Relaxed structures from a DFT study of these cases:
- a full inhibitor layer of methanesulfonic acid (bound by MeSO3H + OH* → CH3SO3* + H2O) on amorphous SiO2 with 4.1 OH per nm²
- an inhibitor layer of methanesulfonic acid (bound by MeSO3H + OH* → CH3SO3* + H2O) on amorphous SiO2 with 4.1 OH per nm²

They can include metastable forms and reference structures, such as a clean host or a free molecule. Learned potentials proposed many of the starting structures, and made any amorphous part.

A slab (H12O60Si29), relaxed in r2SCAN+rVV10 with the first 34 atoms held:
101
Lattice="12.0481 0 0 -0.1842 12.0409 0 0 0 27.5" pbc="T T F"
H 6.495 8.504 6
H 1.397 2.37 6.221
H 5.891 4.253 6.189
H 11.44 11.547 6.235
O 0.269 11.591 6.618
O 0.771 2.226 6.933
O 8.161 3.645 7.092
H 10.633 4.226 7.212
Si 6.606 3.958 7.436
Si 6.571 8.685 7.449
Si 0.771 0.764 7.654
O 7.192 10.182 7.743
H 2.94 4.14 7.884
Si 9.444 3.98 8.027
O 5.941 2.668 8.148
O 7.549 7.546 8.092
O 5.076 8.57 8.086
O 2.237 0.405 8.21
O 6.488 5.182 8.481
O 9.145 0.083 8.704
O 11.695 0.874 8.784
O 9.067 5.368 8.81
O 3.884 10.753 8.875
O 9.703 2.679 8.951
Si 7.654 6.183 8.968
Si 7.948 10.878 9
Si 3.326 0.06 9.347
Si 10.2 1.178 9.301
Si 4.285 9.267 9.312
O 8.806 9.659 9.647
O 2.968 8.441 9.835
O 6.863 11.426 10.101
O 5.329 9.28 10.562
O 2.308 11.819 10.685
Si 3.018 4.295 9.329
O 3.017 5.892 9.453
O 4.471 1.165 9.66
Si 5.367 2.514 9.67
O 4.386 3.747 9.988
O 1.81 3.598 10.158
O 7.321 6.418 10.536
Si 2.855 7.018 10.568
O 6.529 2.623 10.811
O 10.352 1.095 10.902
Si 9.196 9.472 11.215
O 1.41 6.778 11.271
O 11.729 3.278 11.547
O 10.682 9.995 11.5
O 4.137 7.027 11.573
Si 1.297 3.309 11.669
O 9.001 7.959 11.714
Si 7.107 11.491 11.705
O 9.043 3.181 11.778
Si 10.452 2.363 11.913
Si 4.96 8.401 11.91
O 7.968 0.862 12.032
Si 7.61 2.434 12.011
Si 7.655 7.082 11.966
Si 2.011 0.28 12.142
O 8.179 10.361 12.103
O 1.946 1.914 12.218
O 0.335 11.78 12.372
O 6.407 7.998 12.489
O 1.686 4.569 12.652
Si 1.178 6.12 12.739
O 5.864 11.326 12.726
O 3.964 9.256 12.846
Si 11.428 10.571 12.811
O 7.94 6.052 13.171
O 11.711 6.145 13.338
O 2.765 11.621 13.269
O 10.729 1.83 13.404
O 0.229 9.309 13.361
O 7.133 2.754 13.523
O 1.964 7.169 13.712
O 10.371 11.219 13.882
Si 3.37 10.274 13.956
Si 1.173 8.45 14.366
Si 5.953 11.276 14.378
Si 10.307 0.698 14.471
H 8.011 10.403 14.475
Si 8.233 6.462 14.732
O 8.748 0.928 14.805
Si 11.193 6.604 14.828
O 9.702 7.186 14.759
Si 7.388 1.847 14.876
O 2.282 9.494 14.883
O 7.135 10.258 14.851
O 4.574 10.671 14.936
O 6.23 0.725 14.954
H 7.023 8.34 15.133
O 7.107 7.403 15.368
O 0.15 7.751 15.419
O 8.344 5.111 15.632
O 11.261 0.956 15.752
H 11.826 4.666 15.847
O 11.113 5.308 15.819
H 9.251 4.924 15.922
H 7.54 3.698 16.069
O 7.327 2.751 16.186
H 11.133 0.431 16.543
